Relaxed structures from a DFT study of the 180° domain wall on (10-10) in wurtzite Al0.750Lu0.250N

They can include metastable forms and reference structures, such as a clean host or a free molecule. Learned potentials proposed many of the starting structures, and made any amorphous part.

The alloy with the wall at one place (81 Al, 27 Lu and 108 N atoms), relaxed in r2SCAN+rVV10:
216
Lattice="10.1299 0 0 0 9.7919 0 -0.035 1.5563 25.4205" pbc="T T T"
N 2.748 2.641 0.843
N 2.644 8.646 0.845
N 7.778 8.665 0.837
Al 4.651 2.432 0.933
N 7.881 2.623 0.863
Al 4.653 8.797 0.922
Al 9.777 2.474 0.994
Al 4.739 5.666 1.019
Lu 9.955 8.758 0.98
Al 9.837 5.594 1.104
N 7.918 5.675 1.136
N 2.858 5.663 1.175
N 5.045 0.723 1.689
Lu 7.29 0.733 1.752
Lu 2.235 0.777 1.791
N 0.28 4.004 1.909
N 5.342 4.009 1.858
Al 2.181 4.097 1.867
Al 7.263 4.093 1.865
N 5.305 7.249 1.907
Al 7.24 7.226 1.932
N 0.009 0.882 1.964
Al 2.232 7.164 2.021
N 0.363 7.011 2.118
N 2.801 4.176 3.618
N 7.891 4.196 3.65
Al 4.684 4.106 3.711
Al 9.768 4.06 3.737
Al 4.723 7.161 3.744
N 2.666 0.56 3.839
Lu 4.794 0.668 3.823
Al 9.701 0.709 3.82
N 7.903 7.217 3.777
N 7.779 0.564 3.867
Al 9.796 7.17 3.854
N 2.791 7.259 3.862
N 10.121 2.391 4.634
Al 7.248 5.657 4.649
N 5.493 8.606 4.558
Lu 2.225 2.433 4.739
Al 2.199 5.603 4.658
N 5.341 5.613 4.672
Al 7.334 8.747 4.711
Al 2.088 8.839 4.726
Lu 7.305 2.463 4.772
N 5.05 2.609 4.786
N 0.266 5.6 4.784
N 0.15 8.84 4.758
N 2.898 5.317 6.413
Al 4.774 5.462 6.549
N 7.791 5.527 6.519
Lu 4.872 8.732 6.546
N 2.738 8.954 6.485
Al 4.635 2.454 6.636
Al 9.695 5.609 6.588
N 7.728 8.824 6.649
Al 9.686 8.793 6.658
Lu 9.899 2.313 6.826
N 7.802 2.38 6.834
N 2.704 2.292 6.856
N 5.323 0.868 7.258
Lu 2.162 7.125 7.407
Al 2.241 0.605 7.548
Al 7.188 0.753 7.478
Al 2.218 3.969 7.531
Al 7.207 3.989 7.545
Al 7.299 7.085 7.522
N 5.291 3.954 7.562
N 0.318 4.248 7.571
N 5.322 6.935 7.623
N 10.084 7.191 7.561
N 0.35 10.177 7.641
N 7.255 0.843 9.332
Lu 5.062 0.714 9.391
N 2.238 3.843 9.387
Al 0.343 4.007 9.418
N 7.369 3.979 9.425
N 7.396 7.006 9.411
Al 0.45 0.602 9.478
N 2.485 0.658 9.521
Al 5.43 4.007 9.484
Al 5.46 7.058 9.501
Al 0.246 7.237 9.503
N 2.146 7.334 9.498
N 9.827 2.299 9.978
Al 7.92 2.353 10.164
Al 2.876 2.4 10.344
N 4.774 2.536 10.438
Al 7.969 5.482 10.355
N 4.903 5.551 10.394
Al 2.869 8.756 10.421
Lu 7.838 8.894 10.351
Lu 2.764 5.57 10.506
N 9.95 5.57 10.474
N 4.819 8.595 10.461
N 10.002 8.877 10.459
Lu 0.102 2.34 12.139
N 7.505 2.337 12.143
N 2.241 2.507 12.083
N 7.272 5.37 12.114
Al 5.464 2.361 12.182
Al 5.39 5.52 12.209
N 2.291 8.686 12.203
Al 0.382 8.772 12.303
Al 5.348 8.847 12.301
Al 0.364 5.625 12.404
N 7.213 9.018 12.397
N 2.245 5.59 12.629
N 4.765 3.921 13.012
Al 7.945 3.959 13.143
N 4.902 10.548 13.142
Al 2.845 3.901 13.185
Lu 7.818 7.137 13.194
N 4.872 7.193 13.193
N 9.971 7.233 13.235
Lu 2.745 10.534 13.229
Al 7.883 10.548 13.203
N 9.812 4.116 13.261
Al 2.901 7.239 13.26
N 9.887 10.305 13.316
N 7.23 0.983 14.948
N 2.212 3.612 14.959
Lu 5.394 3.849 15.048
Al 0.282 3.853 15.034
N 7.575 3.972 15.004
N 2.264 7.483 15.014
Al 5.355 10.512 15.038
Al 5.335 7.194 15.074
Al 0.382 7.324 15.058
N 7.228 6.993 15.217
Al 0.328 10.429 15.157
N 2.193 10.443 15.319
N 4.674 5.658 15.849
Lu 2.565 5.546 15.93
N 4.85 8.878 15.939
N 9.855 2.256 16
Al 7.953 2.391 15.958
Al 8.054 5.503 15.991
N 10.089 5.588 15.961
Lu 7.791 8.915 15.953
N 4.663 2.1 16.129
Al 2.794 2.211 16.101
N 9.955 8.842 16.068
Al 2.89 8.894 16.063
N 7.199 2.462 17.704
Al 0.36 2.284 17.822
N 7.414 5.412 17.755
Al 5.305 2.221 17.899
N 2.248 2.312 17.929
Al 0.363 5.54 17.864
Lu 5.247 5.501 17.872
Al 0.449 8.86 17.86
N 2.354 8.856 17.926
Al 5.259 8.938 17.862
N 7.117 8.922 17.927
N 2.308 5.521 18.128
N 9.798 3.9 18.552
N 10.04 7.207 18.647
Al 7.9 3.903 18.695
N 4.735 7.381 18.709
Lu 7.891 7.189 18.821
N 10.05 10.465 18.836
N 4.731 3.671 18.928
Al 2.856 3.834 18.913
Al 2.85 7.241 18.851
Al 2.831 10.499 18.865
N 4.78 10.474 18.914
Lu 7.866 10.597 18.901
N 7.405 3.874 20.643
N 2.33 3.843 20.723
Al 5.395 3.79 20.689
Lu 0.18 3.872 20.668
Al 0.349 10.492 20.747
N 2.265 10.524 20.704
Lu 0.334 7.235 20.774
N 2.547 7.242 20.774
Lu 5.231 7.293 20.772
Al 5.318 10.532 20.814
N 7.197 10.516 20.931
N 7.464 7.214 20.956
N 4.741 5.34 21.473
Al 2.88 5.443 21.564
N 9.756 2.144 21.745
Al 2.882 2.301 21.685
N 4.799 2.308 21.738
Al 7.899 5.501 21.688
Al 7.877 8.944 21.723
Al 2.861 8.978 21.65
N 9.774 9.017 21.697
Al 7.858 2.272 21.764
N 4.702 9.086 21.825
N 9.776 5.541 21.866
N 2.288 5.387 23.375
N 7.366 5.351 23.449
N 2.146 9.066 23.358
Al 0.306 2.277 23.52
N 2.216 2.288 23.525
Lu 5.246 5.488 23.541
Al 0.293 8.967 23.461
N 7.234 9.034 23.461
Al 5.369 2.252 23.595
N 7.294 2.325 23.617
Al 0.357 5.471 23.583
Al 5.355 8.971 23.593
N 9.799 10.493 24.285
Al 2.797 3.877 24.387
Al 7.973 3.915 24.415
Lu 7.846 7.222 24.422
Al 2.818 10.478 24.358
Al 7.893 10.483 24.381
N 4.689 3.713 24.511
N 9.921 3.882 24.476
N 0.027 7.227 24.526
Lu 2.569 7.272 24.474
N 4.904 7.391 24.55
N 4.729 10.49 24.467

The alloy with the wall at one place (81 Al, 27 Lu and 108 N atoms), relaxed in r2SCAN+rVV10:
216
Lattice="10.1299 0 0 0 9.7919 0 -0.035 1.5563 25.4205" pbc="T T T"
N 2.652 8.63 0.845
N 7.784 8.643 0.829
Al 4.662 2.418 0.938
N 2.759 2.627 0.853
N 7.886 2.619 0.855
Al 4.661 8.784 0.921
Al 9.782 2.466 0.984
Al 4.748 5.656 1.036
Lu 9.961 8.734 0.97
Al 9.843 5.582 1.103
N 7.923 5.664 1.144
N 2.869 5.651 1.187
N 5.068 0.707 1.677
Lu 7.311 0.72 1.74
Lu 2.229 0.759 1.785
N 0.002 0.863 1.945
N 0.291 3.993 1.899
N 5.35 3.992 1.876
Al 2.192 4.085 1.877
Al 7.271 4.082 1.871
N 5.311 7.244 1.928
Al 7.247 7.215 1.941
Al 2.242 7.152 2.033
N 0.372 6.995 2.122
N 2.813 4.167 3.63
Al 9.783 4.043 3.723
Al 4.689 4.087 3.73
N 7.903 4.178 3.655
N 2.685 0.522 3.824
Lu 4.807 0.632 3.802
Al 9.705 0.69 3.804
Al 4.73 7.149 3.772
N 7.905 7.207 3.786
N 7.777 0.544 3.863
N 2.799 7.244 3.875
Al 9.801 7.154 3.854
N 0.034 2.373 4.584
N 5.482 8.594 4.615
Lu 2.274 2.399 4.731
Al 2.211 5.593 4.676
N 5.359 5.593 4.685
Al 7.27 5.641 4.664
Al 7.33 8.733 4.731
N 0.157 8.829 4.741
Al 2.099 8.822 4.743
Lu 7.285 2.446 4.762
N 5.025 2.56 4.815
N 0.275 5.576 4.785
N 2.91 5.335 6.431
N 7.812 5.523 6.528
N 2.718 8.965 6.517
Al 4.795 5.472 6.554
Al 9.725 5.603 6.589
Lu 4.882 8.773 6.611
Al 9.676 8.789 6.618
Al 4.652 2.42 6.683
Lu 9.934 2.365 6.74
N 7.723 8.814 6.656
N 7.824 2.393 6.799
N 2.673 2.268 6.861
N 5.408 0.884 7.428
Al 7.279 0.767 7.536
Lu 2.174 7.126 7.465
Al 7.284 7.076 7.547
N 0.005 7.203 7.524
Al 2.125 0.596 7.596
Al 2.243 3.97 7.567
N 5.33 3.961 7.566
Al 7.225 3.98 7.573
N 0.238 10.219 7.605
N 0.359 4.259 7.653
N 5.355 6.943 7.666
N 7.867 0.866 9.33
N 2.895 3.832 9.303
N 7.853 6.976 9.342
Lu 4.731 0.692 9.45
Al 9.809 0.675 9.368
Al 4.765 3.977 9.392
N 7.834 3.979 9.37
Al 9.76 4.057 9.386
Al 9.73 7.122 9.401
N 2.56 0.629 9.472
Al 4.764 7.147 9.473
N 2.859 7.351 9.454
N 0.261 2.369 10.052
Al 2.156 2.349 10.195
Al 7.268 2.409 10.281
Al 7.205 5.491 10.309
N 5.385 2.499 10.367
N 0.183 5.594 10.382
N 5.21 5.559 10.426
N 5.332 8.661 10.445
N 0.081 8.812 10.398
Al 2.086 8.811 10.359
Lu 7.47 8.837 10.382
Lu 2.348 5.544 10.487
N 2.752 2.568 12.018
N 7.906 5.368 12.046
N 7.697 2.315 12.139
Al 4.701 2.477 12.1
N 2.764 8.632 12.111
Lu 9.863 2.276 12.188
Al 9.777 5.557 12.204
Al 4.674 8.704 12.198
Al 4.734 5.608 12.351
Al 9.818 8.888 12.351
N 7.939 9.107 12.474
N 2.849 5.602 12.625
Al 7.292 3.915 13.017
N 5.367 3.962 12.994
Al 7.068 0.837 13.092
N 0.085 7.193 13.15
N 5.032 10.506 13.062
Al 2.184 3.954 13.186
N 0.283 4.099 13.184
Lu 7.464 7.144 13.174
Al 2.132 7.242 13.176
N 5.269 7.233 13.193
Lu 2.554 10.495 13.22
N 0.356 10.337 13.289
N 7.09 1.052 14.934
N 7.635 3.999 14.927
N 2.228 3.63 15.039
N 2.17 7.506 15.015
Al 0.265 3.869 15.059
Lu 5.398 3.852 15.111
Al 5.359 7.233 15.099
Al 0.293 7.316 15.095
Al 5.238 10.518 15.101
Al 0.429 10.441 15.165
N 7.295 7.048 15.272
N 2.287 10.458 15.383
N 4.701 5.697 15.848
Al 7.948 2.408 15.903
Lu 2.598 5.586 15.905
Lu 7.799 9.011 15.9
N 9.85 2.244 15.981
Al 8.058 5.51 15.977
N 10.058 5.589 15.962
N 4.821 8.869 15.96
Al 2.877 8.873 16.08
N 9.947 8.886 16.053
N 4.645 2.122 16.178
Al 2.802 2.237 16.155
N 7.203 2.473 17.673
N 7.393 5.405 17.737
Al 0.35 2.285 17.823
Al 5.313 2.227 17.92
Al 0.371 5.542 17.854
Lu 5.233 5.509 17.884
N 2.343 8.848 17.939
Al 0.439 8.868 17.856
Al 5.266 8.948 17.87
N 7.121 8.955 17.888
N 2.232 2.315 17.963
N 2.32 5.526 18.113
N 9.797 3.907 18.543
N 10.031 7.209 18.622
Al 7.898 3.908 18.68
N 4.741 7.393 18.719
Lu 7.879 7.203 18.77
N 10.043 10.467 18.836
N 4.73 3.675 18.939
Al 2.853 3.84 18.922
Al 2.85 7.244 18.859
Al 2.828 10.498 18.873
N 4.78 10.477 18.924
Lu 7.861 10.613 18.891
N 7.407 3.87 20.637
N 2.329 3.849 20.731
Al 5.397 3.791 20.696
Lu 0.178 3.869 20.662
Al 0.349 10.49 20.747
N 2.265 10.521 20.71
Lu 0.317 7.233 20.755
N 2.535 7.237 20.775
Lu 5.249 7.293 20.777
Al 5.319 10.529 20.82
N 7.483 7.214 20.921
N 7.199 10.513 20.927
N 4.742 5.344 21.477
Al 2.879 5.448 21.57
N 9.758 2.142 21.743
Al 2.883 2.3 21.688
N 4.8 2.307 21.742
Al 7.905 5.502 21.676
Al 7.884 8.94 21.712
Al 2.858 8.97 21.652
N 9.78 9.013 21.694
Al 7.861 2.268 21.761
N 4.702 9.079 21.828
N 9.781 5.54 21.862
N 2.295 5.387 23.385
N 7.369 5.353 23.439
N 2.151 9.059 23.361
Al 0.309 2.273 23.518
N 2.22 2.284 23.53
Lu 5.248 5.486 23.544
Al 0.298 8.96 23.456
N 7.238 9.024 23.451
Al 5.372 2.248 23.598
N 7.298 2.32 23.616
Al 0.362 5.471 23.58
Al 5.359 8.964 23.594
N 9.803 10.487 24.278
Al 2.803 3.873 24.393
Al 7.977 3.915 24.406
Lu 7.846 7.218 24.428
Al 2.824 10.471 24.358
Al 7.897 10.474 24.374
N 4.695 3.71 24.514
N 9.925 3.881 24.468
N 0.029 7.225 24.527
Lu 2.576 7.271 24.486
N 4.735 10.483 24.467
N 4.916 7.387 24.565

The alloy with the wall at one place (81 Al, 27 Lu and 108 N atoms), relaxed in r2SCAN+rVV10:
216
Lattice="10.1299 0 0 0 9.7919 0 -0.035 1.5563 25.4205" pbc="T T T"
N 2.755 2.634 0.849
N 2.647 8.633 0.843
N 7.78 8.648 0.84
Al 4.658 2.425 0.934
N 7.884 2.623 0.867
Al 4.656 8.786 0.92
Al 9.779 2.469 0.992
Al 4.743 5.658 1.034
Lu 9.956 8.739 0.98
Al 9.84 5.586 1.108
N 2.864 5.655 1.185
N 7.92 5.668 1.153
N 5.062 0.712 1.673
Lu 7.305 0.724 1.746
Lu 2.228 0.764 1.781
N 0.287 3.997 1.904
N 5.346 3.997 1.875
Al 2.188 4.09 1.876
Al 7.266 4.086 1.877
N 5.306 7.246 1.925
Al 7.242 7.218 1.946
N 0.002 0.867 1.95
Al 2.238 7.156 2.032
N 0.369 6.998 2.126
N 2.809 4.173 3.628
Al 9.778 4.048 3.727
Al 4.686 4.093 3.728
N 7.899 4.181 3.66
N 2.681 0.527 3.82
Lu 4.802 0.639 3.8
Al 9.702 0.695 3.807
Al 4.726 7.153 3.768
N 7.902 7.211 3.789
N 7.775 0.55 3.866
N 2.796 7.249 3.873
Al 9.797 7.158 3.857
N 0.029 2.378 4.588
N 5.48 8.6 4.605
Lu 2.268 2.404 4.725
Al 2.207 5.599 4.674
N 5.355 5.598 4.682
Al 7.266 5.645 4.667
Al 7.327 8.738 4.73
N 0.154 8.832 4.742
Al 2.095 8.827 4.738
Lu 7.283 2.45 4.768
N 5.022 2.567 4.809
N 0.271 5.58 4.788
N 2.907 5.343 6.428
N 7.808 5.527 6.531
N 2.715 8.971 6.51
Al 4.792 5.479 6.55
Al 9.72 5.61 6.591
Lu 4.879 8.778 6.599
Al 9.671 8.792 6.618
Al 4.648 2.429 6.673
Lu 9.933 2.373 6.745
N 7.72 8.817 6.655
N 7.825 2.402 6.805
N 2.667 2.275 6.853
N 5.411 0.891 7.405
Al 7.281 0.772 7.534
Lu 2.17 7.134 7.458
Al 7.279 7.079 7.547
N 0.001 7.207 7.528
Al 2.116 0.6 7.584
Al 2.24 3.978 7.561
N 5.327 3.966 7.56
Al 7.222 3.986 7.579
N 0.23 10.223 7.601
N 0.355 4.27 7.66
N 5.35 6.952 7.657
N 7.867 0.868 9.33
N 2.895 3.837 9.292
N 7.848 6.975 9.342
Lu 4.72 0.695 9.418
Al 9.804 0.675 9.367
Al 4.763 3.98 9.383
N 7.825 3.981 9.385
Al 9.748 4.062 9.388
Al 9.724 7.123 9.405
N 2.852 7.356 9.449
N 2.55 0.634 9.454
Al 4.757 7.158 9.461
N 0.257 2.374 10.041
Al 2.152 2.353 10.177
Al 7.259 2.402 10.286
N 5.377 2.488 10.346
Al 7.212 5.497 10.325
Al 2.08 8.82 10.347
N 0.162 5.59 10.406
N 5.214 5.571 10.399
N 5.321 8.678 10.432
N 0.08 8.805 10.396
Lu 7.461 8.835 10.377
Lu 2.324 5.547 10.469
N 2.732 2.572 11.995
N 7.694 2.309 12.145
Al 4.715 2.457 12.082
N 7.904 5.394 12.088
N 2.753 8.672 12.098
Lu 9.855 2.316 12.17
Al 9.784 5.583 12.247
Al 4.665 8.758 12.181
Al 4.714 5.617 12.285
Al 9.824 8.852 12.351
N 7.939 9.039 12.461
N 2.828 5.603 12.594
N 5.395 3.983 12.9
Al 7.265 3.909 13.04
N 5.109 10.529 13.135
Al 7.172 0.809 13.164
Al 2.153 3.962 13.192
Lu 7.342 7.137 13.214
N 0.179 7.197 13.202
Al 2.144 7.259 13.193
N 5.193 7.253 13.159
Lu 2.459 10.517 13.189
N 0.253 4.104 13.275
N 0.324 10.352 13.263
N 7.93 0.964 14.892
N 2.734 3.632 14.93
Lu 4.865 3.785 14.93
N 7.728 3.948 14.975
Al 4.639 7.361 14.967
N 2.735 7.505 14.962
Al 9.809 10.533 15.02
Al 9.748 3.972 15.086
Al 9.854 7.149 15.127
N 7.994 6.98 15.228
Al 4.686 10.428 15.152
N 2.819 10.481 15.332
N 5.151 5.731 15.76
N 0.209 2.32 15.947
Al 7.18 5.506 15.942
Lu 2.428 5.561 15.872
N 5.234 8.845 15.921
Lu 7.435 8.911 15.924
Al 2.15 2.261 16.018
Al 7.286 2.342 15.95
N 0.26 5.535 15.973
N 0.139 8.886 15.987
Al 2.157 8.916 16.018
N 5.395 2.066 16.071
N 7.32 2.411 17.829
N 7.211 5.35 17.792
Al 0.408 5.525 17.849
Al 5.399 2.196 17.947
Al 0.315 2.306 17.864
N 2.232 2.304 17.931
Lu 5.049 5.498 17.905
Al 0.37 8.868 17.91
N 2.268 8.863 17.937
Al 5.274 8.921 17.858
N 7.155 8.869 17.991
N 2.415 5.512 18.096
N 9.794 3.945 18.568
N 10.031 7.175 18.623
Al 7.893 3.912 18.715
N 4.685 7.415 18.717
Lu 7.878 7.097 18.786
Al 2.828 10.496 18.832
N 4.73 3.612 18.941
Al 2.858 3.787 18.917
Al 2.814 7.276 18.851
N 4.777 10.455 18.893
N 10.046 10.479 18.864
Lu 7.89 10.535 18.968
N 2.319 3.844 20.721
Al 5.401 3.785 20.694
Lu 0.169 3.878 20.686
N 7.409 3.88 20.67
N 2.274 10.525 20.697
Lu 0.293 7.233 20.768
N 2.504 7.241 20.768
Lu 5.251 7.302 20.756
Al 0.362 10.497 20.768
Al 5.303 10.528 20.821
N 7.485 7.21 20.941
N 7.175 10.515 20.977
N 4.733 5.351 21.446
Al 2.869 5.453 21.552
Al 2.849 8.968 21.645
Al 2.879 2.301 21.686
N 4.793 2.309 21.746
Al 7.896 5.501 21.701
Al 7.874 8.936 21.734
N 9.771 9.021 21.702
N 9.755 2.143 21.756
Al 7.854 2.273 21.781
N 4.692 9.072 21.827
N 9.773 5.544 21.884
N 2.296 5.39 23.377
N 2.144 9.063 23.358
Al 0.304 2.275 23.53
N 2.214 2.286 23.53
N 7.351 5.352 23.457
Lu 5.23 5.49 23.526
Al 0.291 8.961 23.465
N 7.231 9.02 23.471
Al 5.368 2.248 23.602
N 7.293 2.322 23.635
Al 0.362 5.474 23.593
Al 5.352 8.962 23.595
N 9.797 10.488 24.288
Al 2.799 3.877 24.389
Al 7.969 3.918 24.42
Lu 7.838 7.214 24.439
Al 2.818 10.473 24.357
Al 7.89 10.474 24.387
N 4.691 3.716 24.509
N 9.92 3.884 24.477
N 0.026 7.226 24.535
Lu 2.572 7.274 24.483
N 4.729 10.483 24.466
N 4.907 7.384 24.563
